Relaxed surfaces of Ta5Au4C3 (R-3m)

Miller indices refer to the conventional cell with roughly a = 3.1 Å, c = 63.3 Å. A slab's termination, or an adsorbate's site, needn't be the most stable one. Unless it was free, the lattice is the bulk crystal's, which may come from another functional.

A (0001) slab with O added as an adsorbate (Au12C9OTa15), relaxed in r2SCAN with the first 30 atoms held:
37
Lattice="0 5.385 0 -4.6635 2.6925 0 0 0 33.5902" pbc="T T F"
Au 0 0 6.226
Au -1.555 2.692 6.226
Au -3.109 5.385 6.226
Ta -3.109 1.795 8.408
Ta 0 1.795 8.408
Ta -1.555 4.487 8.408
C 0 0 9.618
C -1.555 2.692 9.618
C -3.109 5.385 9.618
Ta -1.555 0.897 10.944
Ta -3.109 3.59 10.944
Ta 0 3.59 10.944
C -3.109 1.795 12.269
C 0 1.795 12.269
C -1.555 4.487 12.269
Ta 0 0 13.476
Ta -1.555 2.692 13.476
Ta -3.109 5.385 13.476
Au -3.109 1.795 15.687
Au 0 1.795 15.687
Au -1.555 4.487 15.687
Au 0 0 18.022
Au -1.555 2.692 18.022
Au -3.109 5.385 18.022
Ta -3.109 1.795 20.223
Ta 0 1.795 20.223
Ta -1.555 4.487 20.223
C 0 0 21.456
C -1.555 2.692 21.456
C -3.109 5.385 21.456
Ta -1.555 0.898 22.702
Ta -3.109 3.59 22.702
Ta 0 3.59 22.702
Au -1.556 2.731 24.835
Au -3.079 5.368 24.833
Au -0.034 5.367 24.835
O -1.557 4.489 26.153
